Relaxed structures from a DFT study of acetylacetone (enol) adsorbed on amorphous HfO2 with 6.7 F per nm²

They can include metastable forms and reference structures, such as a clean host or a free molecule. Learned potentials proposed many of the starting structures, and made any amorphous part.

A slab (C5F8H14Hf28O57), relaxed in r2SCAN+rVV10 with the first 49 atoms held:
112
Lattice="11.0452 0 0 -0.3012 10.8186 0 0 0 34" pbc="T T F"
H 3.936 6.808 5
O 4.146 7.473 5.655
H 0.503 1.544 6.021
H 2.618 3.776 6.006
O 1.034 0.885 6.479
O 1.971 3.436 6.627
H 6.892 8.544 6.691
O 1.544 9.102 6.869
O 9.528 8.735 7.066
Hf 3.057 7.979 7.209
H 4.377 10.627 7.22
O 2.018 6.307 7.3
O 4.565 9.685 7.311
O 6.901 8.257 7.61
Hf -0.088 9.996 7.559
O 10.165 4.413 7.75
Hf 2.333 1.742 7.914
O 4.261 1.958 7.916
Hf 1.026 4.792 7.981
H 6.879 6.044 7.958
O 9.872 0.572 8.287
O 6.962 5.309 8.578
O 7.571 2.533 8.751
Hf 8.725 8.243 8.782
O 1.72 0.124 8.932
Hf 5.617 9.168 9.042
O 1.548 3.061 9.13
Hf 8.717 4.309 9.109
O 3.958 7.954 9.117
Hf 5.618 2.347 9.356
O 9.403 6.454 9.389
O 10.53 9.066 9.431
O 5.564 0.263 9.567
Hf 8.797 1.012 9.78
O 7.66 9.826 9.836
O 0.983 5.385 9.872
O 5.046 4.194 9.951
O 6.887 7.56 9.973
O 9.74 2.813 10.215
Hf 6.206 5.764 10.69
O 1.466 8.172 10.661
Hf 0.733 10.249 10.7
Hf -0.152 6.857 10.828
Hf 0.517 3.438 10.92
O 7.726 4.499 10.956
O 4.279 2.079 11.061
O 6.846 1.814 11.203
Hf 3.387 7.977 11.179
O 5.192 9.052 11.168
O 9.968 0.179 11.245
O 0.986 1.502 11.359
O 4.175 6.145 11.355
O 10.313 5.042 11.642
O 2.767 10.187 11.582
Hf 5.189 0.322 11.655
Hf 4.039 3.959 11.812
O 9.398 8.114 11.819
Hf 7.375 8.723 11.768
O 2.053 4.092 12.184
O 6.838 6.85 12.393
Hf 7.39 3.194 12.59
O 5.776 4.41 12.648
O 6.698 10.459 12.586
O 0.418 9.882 12.728
O 0.398 6.856 12.947
Hf 10.735 1.052 12.981
O 2.991 8.097 13.237
O 8.806 1.792 13.27
O -0.035 3.132 13.273
O 4.42 0.152 13.533
O 3.81 2.737 13.548
Hf 10.303 5.108 13.64
O 8.3 4.744 13.716
Hf 2.226 10.113 13.741
Hf 10.117 8.587 13.757
O 7.882 8.624 13.943
O 1.53 1.169 14.037
O 6.428 1.957 14.016
Hf 1.93 3.286 14.11
Hf 7.489 6.59 14.24
Hf 7.809 0.328 14.269
O 9.52 10.498 14.308
O 3.355 5.178 14.358
Hf 1.922 6.861 14.389
O 9.492 6.797 14.654
O 0.908 5.026 14.834
F 5.487 7.12 14.809
Hf 4.643 1.594 14.924
O 0.957 8.602 14.878
F 3.341 0.017 15.645
F 6.237 0.133 15.662
H 9.005 3.075 15.789
F 5.208 3.5 15.833
Hf 4.636 5.48 15.781
F 2.848 2.653 15.883
F 6.781 5.528 15.919
O 9.565 3.865 16.043
O 8.649 1.479 16.067
F 3.162 7.033 16.07
H 10.141 10.157 16.897
C 9.473 1.202 16.994
C 10.302 3.503 17.084
H 10.831 5.547 17.314
H 8.405 10.045 17.254
H 1.145 4.42 17.411
C 9.315 10.611 17.456
C 10.276 2.214 17.567
F 4.162 5.242 17.615
C 0.096 4.571 17.679
H 10.923 1.967 18.396
H 9.561 10.56 18.515
H 0.029 4.529 18.767

A slab (C5F8H14Hf28O57), relaxed in r2SCAN+rVV10 with the first 49 atoms held:
112
Lattice="11.0452 0 0 -0.3012 10.8186 0 0 0 34" pbc="T T F"
H 3.936 6.808 5
O 4.146 7.473 5.655
H 0.503 1.544 6.021
H 2.618 3.776 6.006
O 1.034 0.885 6.479
O 1.971 3.436 6.627
H 6.892 8.544 6.691
O 1.544 9.102 6.869
O 9.528 8.735 7.066
Hf 3.057 7.979 7.209
H 4.377 10.627 7.22
O 2.018 6.307 7.3
O 4.565 9.685 7.311
O 6.901 8.257 7.61
Hf -0.088 9.996 7.559
O 10.165 4.413 7.75
Hf 2.333 1.742 7.914
O 4.261 1.958 7.916
Hf 1.026 4.792 7.981
H 6.879 6.044 7.958
O 9.872 0.572 8.287
O 6.962 5.309 8.578
O 7.571 2.533 8.751
Hf 8.725 8.243 8.782
O 1.72 0.124 8.932
Hf 5.617 9.168 9.042
O 1.548 3.061 9.13
Hf 8.717 4.309 9.109
O 3.958 7.954 9.117
Hf 5.618 2.347 9.356
O 9.403 6.454 9.389
O 10.53 9.066 9.431
O 5.564 0.263 9.567
Hf 8.797 1.012 9.78
O 7.66 9.826 9.836
O 0.983 5.385 9.872
O 5.046 4.194 9.951
O 6.887 7.56 9.973
O 9.74 2.813 10.215
Hf 6.206 5.764 10.69
O 1.466 8.172 10.661
Hf 0.733 10.249 10.7
Hf -0.152 6.857 10.828
Hf 0.517 3.438 10.92
O 7.726 4.499 10.956
O 4.279 2.079 11.061
O 6.846 1.814 11.203
Hf 3.387 7.977 11.179
O 5.192 9.052 11.168
O 9.97 0.179 11.243
O 0.988 1.502 11.358
O 4.175 6.145 11.356
O 10.312 5.041 11.64
O 2.768 10.187 11.582
Hf 5.189 0.322 11.655
Hf 4.038 3.958 11.812
O 9.397 8.114 11.818
Hf 7.374 8.722 11.77
O 2.053 4.092 12.184
O 6.838 6.849 12.393
Hf 7.39 3.194 12.59
O 5.775 4.41 12.648
O 6.698 10.459 12.589
O 0.419 9.881 12.727
O 0.398 6.856 12.945
Hf 10.735 1.052 12.979
O 2.989 8.096 13.237
O 8.806 1.793 13.27
O -0.037 3.132 13.273
O 4.42 0.154 13.534
O 3.809 2.737 13.549
Hf 10.302 5.108 13.637
O 8.3 4.741 13.72
Hf 2.227 10.113 13.74
Hf 10.116 8.585 13.755
O 7.882 8.62 13.944
O 1.528 1.169 14.038
O 6.429 1.96 14.019
Hf 1.928 3.286 14.111
Hf 7.488 6.589 14.242
Hf 7.809 0.333 14.272
O 9.518 10.495 14.297
O 3.351 5.177 14.36
Hf 1.921 6.861 14.389
O 9.492 6.795 14.652
O 0.903 5.025 14.833
F 5.484 7.119 14.807
Hf 4.643 1.594 14.926
O 0.955 8.602 14.879
F 3.34 0.016 15.645
F 6.236 0.141 15.665
H 8.994 3.076 15.829
F 5.206 3.501 15.834
Hf 4.633 5.481 15.783
F 2.847 2.651 15.884
F 6.778 5.529 15.921
O 8.682 1.45 16.079
O 9.549 3.868 16.085
F 3.16 7.036 16.07
H 10.318 10.16 16.827
C 9.569 1.165 16.943
C 10.354 3.482 17.065
H 8.58 9.97 17.148
H -0.125 5.521 17.26
C 9.462 10.569 17.373
C 10.393 2.175 17.491
H 1.201 4.364 17.481
F 4.152 5.239 17.614
C 0.141 4.551 17.67
H 0.053 1.913 18.267
H 9.691 10.51 18.437
H 0.001 4.548 18.753

A slab (C5F8H14Hf28O57), relaxed in r2SCAN+rVV10 with the first 49 atoms held:
112
Lattice="11.0452 0 0 -0.3012 10.8186 0 0 0 34" pbc="T T F"
H 3.936 6.808 5
O 4.146 7.473 5.655
H 0.503 1.544 6.021
H 2.618 3.776 6.006
O 1.034 0.885 6.479
O 1.971 3.436 6.627
H 6.892 8.544 6.691
O 1.544 9.102 6.869
O 9.528 8.735 7.066
Hf 3.057 7.979 7.209
H 4.377 10.627 7.22
O 2.018 6.307 7.3
O 4.565 9.685 7.311
O 6.901 8.257 7.61
Hf -0.088 9.996 7.559
O 10.165 4.413 7.75
Hf 2.333 1.742 7.914
O 4.261 1.958 7.916
Hf 1.026 4.792 7.981
H 6.879 6.044 7.958
O 9.872 0.572 8.287
O 6.962 5.309 8.578
O 7.571 2.533 8.751
Hf 8.725 8.243 8.782
O 1.72 0.124 8.932
Hf 5.617 9.168 9.042
O 1.548 3.061 9.13
Hf 8.717 4.309 9.109
O 3.958 7.954 9.117
Hf 5.618 2.347 9.356
O 9.403 6.454 9.389
O 10.53 9.066 9.431
O 5.564 0.263 9.567
Hf 8.797 1.012 9.78
O 7.66 9.826 9.836
O 0.983 5.385 9.872
O 5.046 4.194 9.951
O 6.887 7.56 9.973
O 9.74 2.813 10.215
Hf 6.206 5.764 10.69
O 1.466 8.172 10.661
Hf 0.733 10.249 10.7
Hf -0.152 6.857 10.828
Hf 0.517 3.438 10.92
O 7.726 4.499 10.956
O 4.279 2.079 11.061
O 6.846 1.814 11.203
Hf 3.387 7.977 11.179
O 5.192 9.052 11.168
O 9.958 0.182 11.259
O 0.988 1.501 11.341
O 4.187 6.149 11.366
O 10.288 5.048 11.606
O 2.796 10.206 11.584
Hf 5.135 0.303 11.663
Hf 7.387 8.713 11.732
Hf 4.029 3.961 11.806
O 9.414 8.121 11.797
O 2.045 4.127 12.177
O 6.864 6.84 12.386
O 6.679 10.444 12.52
Hf 7.377 3.164 12.624
O 5.77 4.375 12.663
O 0.432 9.903 12.72
O 0.398 6.86 12.924
Hf 10.751 1.079 12.981
O -0.043 3.161 13.227
O 2.964 8.107 13.233
O 8.819 1.799 13.311
O 3.778 2.79 13.549
O 4.456 0.149 13.606
Hf 10.286 5.13 13.587
Hf 10.139 8.617 13.747
O 8.297 4.744 13.759
Hf 2.228 10.122 13.763
O 7.907 8.678 13.883
O 1.534 1.216 14.012
Hf 1.903 3.327 14.113
Hf 7.872 0.192 14.174
O 6.452 1.84 14.164
Hf 7.509 6.626 14.238
O 9.578 10.525 14.33
O 3.299 5.253 14.382
Hf 1.883 6.871 14.389
O 9.495 6.826 14.616
F 5.478 7.195 14.706
O 0.83 5.035 14.843
O 0.936 8.619 14.865
Hf 4.608 1.671 14.964
F 2.906 10.795 15.621
F 5.186 3.69 15.695
Hf 4.631 5.626 15.754
F 2.815 2.713 15.887
F 6.781 5.689 15.948
F 6.868 10.582 15.954
F 3.133 7.133 16.067
H 5.48 10.024 16.893
O 5.126 1.163 16.971
O 5.104 9.227 17.333
F 4.285 5.427 17.631
C 4.59 1.154 18.126
H 3.313 2.832 18.145
H 3.223 7.75 18.432
C 4.38 9.504 18.385
H 4.957 3.192 18.589
C 4.165 2.453 18.715
C 4.067 10.776 18.829
C 3.903 8.292 19.093
H 4.736 7.615 19.287
H 3.839 0.025 19.768
H 3.891 2.362 19.763
H 3.393 8.541 20.019

A slab (C5F8H14Hf28O57), relaxed in r2SCAN+rVV10 with the first 49 atoms held:
112
Lattice="11.0452 0 0 -0.3012 10.8186 0 0 0 34" pbc="T T F"
H 3.936 6.808 5
O 4.146 7.473 5.655
H 0.503 1.544 6.021
H 2.618 3.776 6.006
O 1.034 0.885 6.479
O 1.971 3.436 6.627
H 6.892 8.544 6.691
O 1.544 9.102 6.869
O 9.528 8.735 7.066
Hf 3.057 7.979 7.209
H 4.377 10.627 7.22
O 2.018 6.307 7.3
O 4.565 9.685 7.311
O 6.901 8.257 7.61
Hf -0.088 9.996 7.559
O 10.165 4.413 7.75
Hf 2.333 1.742 7.914
O 4.261 1.958 7.916
Hf 1.026 4.792 7.981
H 6.879 6.044 7.958
O 9.872 0.572 8.287
O 6.962 5.309 8.578
O 7.571 2.533 8.751
Hf 8.725 8.243 8.782
O 1.72 0.124 8.932
Hf 5.617 9.168 9.042
O 1.548 3.061 9.13
Hf 8.717 4.309 9.109
O 3.958 7.954 9.117
Hf 5.618 2.347 9.356
O 9.403 6.454 9.389
O 10.53 9.066 9.431
O 5.564 0.263 9.567
Hf 8.797 1.012 9.78
O 7.66 9.826 9.836
O 0.983 5.385 9.872
O 5.046 4.194 9.951
O 6.887 7.56 9.973
O 9.74 2.813 10.215
Hf 6.206 5.764 10.69
O 1.466 8.172 10.661
Hf 0.733 10.249 10.7
Hf -0.152 6.857 10.828
Hf 0.517 3.438 10.92
O 7.726 4.499 10.956
O 4.279 2.079 11.061
O 6.846 1.814 11.203
Hf 3.387 7.977 11.179
O 5.192 9.052 11.168
O 9.955 0.181 11.255
O 0.983 1.495 11.354
O 4.175 6.144 11.354
O 10.315 5.043 11.642
O 2.762 10.185 11.579
Hf 5.186 0.323 11.654
Hf 4.039 3.961 11.809
O 9.398 8.111 11.828
Hf 7.378 8.726 11.765
O 2.056 4.097 12.182
O 6.823 6.861 12.39
Hf 7.385 3.192 12.591
O 6.699 10.461 12.585
O 5.775 4.409 12.65
O 0.411 9.88 12.73
Hf 10.736 1.052 12.985
O 0.396 6.852 12.953
O -0.025 3.134 13.249
O 2.997 8.093 13.235
O 8.81 1.803 13.304
O 4.415 0.142 13.53
O 3.808 2.735 13.54
Hf 10.304 5.101 13.643
O 8.293 4.767 13.679
Hf 2.221 10.106 13.743
Hf 10.12 8.587 13.769
O 7.883 8.627 13.944
O 1.533 1.171 14.032
O 6.417 1.944 14.006
Hf 1.932 3.289 14.109
Hf 7.489 6.594 14.23
Hf 7.807 0.315 14.27
O 9.517 10.5 14.319
O 3.363 5.168 14.36
Hf 1.929 6.856 14.388
O 9.491 6.791 14.671
O 0.917 5.029 14.838
F 5.493 7.113 14.82
Hf 4.632 1.589 14.914
O 0.966 8.597 14.874
F 3.34 0.007 15.643
H 9.178 2.846 15.555
F 6.22 0.118 15.663
F 5.222 3.489 15.838
O 9.662 3.707 15.775
Hf 4.65 5.47 15.781
F 2.864 2.641 15.874
F 6.805 5.519 15.915
O 8.551 1.499 16.068
F 3.166 7.013 16.076
C 9.733 3.789 17.092
H 9.979 5.886 17.108
C 8.658 1.612 17.33
H 0.406 4.973 17.349
C 10.389 5.005 17.609
F 4.239 5.265 17.634
H 7.174 0.213 17.898
C 9.234 2.775 17.885
H 8.521 10.436 17.981
C 8.191 0.487 18.185
H 10.277 5.087 18.686
H 9.312 2.872 18.957
H 8.239 0.722 19.245
